Relaxed structures from a DFT study of BBB adsorbed on Mo(110)

They can include metastable forms and reference structures, such as a clean host or a free molecule. Learned potentials proposed many of the starting structures, and made any amorphous part.

A slab (B3Mo64), relaxed in rev-vdW-DF2 with the first 32 atoms held:
67
Lattice="10.9074 0 0 -3.6358 10.2836 0 0 0 22.5" pbc="T T F"
Mo 0 0 6
Mo 2.727 0 6
Mo 5.454 0 6
Mo 8.181 0 6
Mo -0.909 2.571 6
Mo 1.818 2.571 6
Mo 4.545 2.571 6
Mo 7.272 2.571 6
Mo -1.818 5.142 6
Mo 0.909 5.142 6
Mo 3.636 5.142 6
Mo 6.363 5.142 6
Mo -2.727 7.713 6
Mo 0 7.713 6
Mo 2.727 7.713 6
Mo 5.454 7.713 6
Mo 0.909 1.285 8.226
Mo 3.636 1.285 8.226
Mo 6.363 1.285 8.226
Mo 9.089 1.285 8.226
Mo 0 3.856 8.226
Mo 2.727 3.856 8.226
Mo 5.454 3.856 8.226
Mo 8.181 3.856 8.226
Mo -0.909 6.427 8.226
Mo 1.818 6.427 8.226
Mo 4.545 6.427 8.226
Mo 7.272 6.427 8.226
Mo -1.818 8.998 8.226
Mo 0.909 8.998 8.226
Mo 3.636 8.998 8.226
Mo 6.363 8.998 8.226
Mo -0.885 2.611 10.428
Mo 1.83 2.572 10.448
Mo 2.705 7.683 10.43
Mo -3.628 10.273 10.444
Mo 4.553 2.553 10.474
Mo 7.277 2.573 10.5
Mo 0.912 5.139 10.463
Mo 3.639 5.142 10.455
Mo 6.374 5.148 10.482
Mo -1.815 5.157 10.459
Mo -0.016 7.712 10.475
Mo 5.442 7.72 10.477
Mo 8.16 7.718 10.481
Mo -0.916 10.28 10.456
Mo 1.811 10.257 10.453
Mo 4.524 10.274 10.452
Mo 9.271 1.31 12.55
Mo 0.99 1.274 12.614
Mo 3.607 1.293 12.605
Mo 0.033 3.871 12.591
Mo 2.705 3.872 12.612
Mo -0.93 6.391 12.594
Mo 1.823 6.445 12.592
Mo 4.538 6.441 12.627
Mo 7.224 6.448 12.605
Mo -1.859 9.004 12.602
Mo 0.901 8.998 12.585
Mo 6.298 1.238 12.72
Mo 8.189 3.785 12.726
Mo 5.368 3.916 12.681
Mo 3.631 8.976 12.652
Mo 6.32 9.017 12.701
B 8.057 0.238 13.948
B 6.661 2.974 14.094
B 7.896 1.929 14.16

A slab (B3Mo64), relaxed in rev-vdW-DF2 with the first 32 atoms held:
67
Lattice="10.9074 0 0 -3.6358 10.2836 0 0 0 22.5" pbc="T T F"
Mo 0 0 6
Mo 2.727 0 6
Mo 5.454 0 6
Mo 8.181 0 6
Mo -0.909 2.571 6
Mo 1.818 2.571 6
Mo 4.545 2.571 6
Mo 7.272 2.571 6
Mo -1.818 5.142 6
Mo 0.909 5.142 6
Mo 3.636 5.142 6
Mo 6.363 5.142 6
Mo -2.727 7.713 6
Mo 0 7.713 6
Mo 2.727 7.713 6
Mo 5.454 7.713 6
Mo 0.909 1.285 8.226
Mo 3.636 1.285 8.226
Mo 6.363 1.285 8.226
Mo 9.089 1.285 8.226
Mo 0 3.856 8.226
Mo 2.727 3.856 8.226
Mo 5.454 3.856 8.226
Mo 8.181 3.856 8.226
Mo -0.909 6.427 8.226
Mo 1.818 6.427 8.226
Mo 4.545 6.427 8.226
Mo 7.272 6.427 8.226
Mo -1.818 8.998 8.226
Mo 0.909 8.998 8.226
Mo 3.636 8.998 8.226
Mo 6.363 8.998 8.226
Mo 4.515 2.542 10.427
Mo 7.295 2.554 10.438
Mo 6.38 5.179 10.427
Mo -2.707 7.732 10.439
Mo -0.921 10.258 10.439
Mo 8.169 0.002 10.464
Mo 10.896 0.008 10.475
Mo 1.805 2.557 10.468
Mo 9.993 2.581 10.464
Mo -1.817 5.149 10.478
Mo 0.914 5.139 10.475
Mo 3.644 5.136 10.483
Mo 0.004 7.71 10.453
Mo 2.731 7.709 10.475
Mo 5.463 7.73 10.468
Mo 1.812 10.281 10.478
Mo 5.632 3.73 12.497
Mo 0.913 1.309 12.6
Mo 3.631 1.317 12.642
Mo 9.039 1.321 12.604
Mo -0.026 3.876 12.623
Mo -0.907 6.424 12.626
Mo 7.24 6.421 12.642
Mo 1.735 6.486 12.634
Mo -1.822 9.001 12.564
Mo 0.912 8.998 12.626
Mo 3.609 9.016 12.623
Mo 6.341 8.986 12.6
Mo 6.381 1.237 12.674
Mo 8.232 3.855 12.673
Mo 2.687 3.954 12.706
Mo 4.439 6.433 12.706
B 4.189 2.927 13.972
B 5.908 5.358 13.972
B 4.381 4.615 14.102

A slab (B3Mo64), relaxed in rev-vdW-DF2 with the first 32 atoms held:
67
Lattice="10.9074 0 0 -3.6358 10.2836 0 0 0 22.5" pbc="T T F"
Mo 0 0 6
Mo 2.727 0 6
Mo 5.454 0 6
Mo 8.181 0 6
Mo -0.909 2.571 6
Mo 1.818 2.571 6
Mo 4.545 2.571 6
Mo 7.272 2.571 6
Mo -1.818 5.142 6
Mo 0.909 5.142 6
Mo 3.636 5.142 6
Mo 6.363 5.142 6
Mo -2.727 7.713 6
Mo 0 7.713 6
Mo 2.727 7.713 6
Mo 5.454 7.713 6
Mo 0.909 1.285 8.226
Mo 3.636 1.285 8.226
Mo 6.363 1.285 8.226
Mo 9.089 1.285 8.226
Mo 0 3.856 8.226
Mo 2.727 3.856 8.226
Mo 5.454 3.856 8.226
Mo 8.181 3.856 8.226
Mo -0.909 6.427 8.226
Mo 1.818 6.427 8.226
Mo 4.545 6.427 8.226
Mo 7.272 6.427 8.226
Mo -1.818 8.998 8.226
Mo 0.909 8.998 8.226
Mo 3.636 8.998 8.226
Mo 6.363 8.998 8.226
Mo 9.968 2.535 10.428
Mo 1.83 2.568 10.444
Mo 2.748 7.743 10.43
Mo 7.274 10.272 10.448
Mo 2.728 0.008 10.456
Mo 5.449 0.015 10.474
Mo 4.533 2.589 10.481
Mo 7.258 2.563 10.46
Mo 6.36 5.13 10.482
Mo 9.089 5.136 10.499
Mo 0.911 5.164 10.451
Mo 3.626 5.15 10.477
Mo -2.707 7.712 10.474
Mo 0.023 7.728 10.453
Mo 5.455 7.71 10.455
Mo 4.548 10.282 10.463
Mo 0.038 3.678 12.55
Mo 0.946 1.213 12.613
Mo 9.086 1.25 12.591
Mo 3.617 1.322 12.601
Mo 6.389 1.318 12.593
Mo 5.419 3.894 12.605
Mo 4.529 6.429 12.627
Mo -1.835 9.023 12.605
Mo 0.907 9.006 12.584
Mo 3.62 8.988 12.591
Mo 6.341 9.014 12.611
Mo 2.694 3.891 12.7
Mo 8.25 3.872 12.726
Mo 1.837 6.438 12.653
Mo -0.886 6.503 12.719
Mo 7.187 6.488 12.68
B 0.643 5.178 13.95
B 8.505 5.583 14.096
B -1.006 4.768 14.16
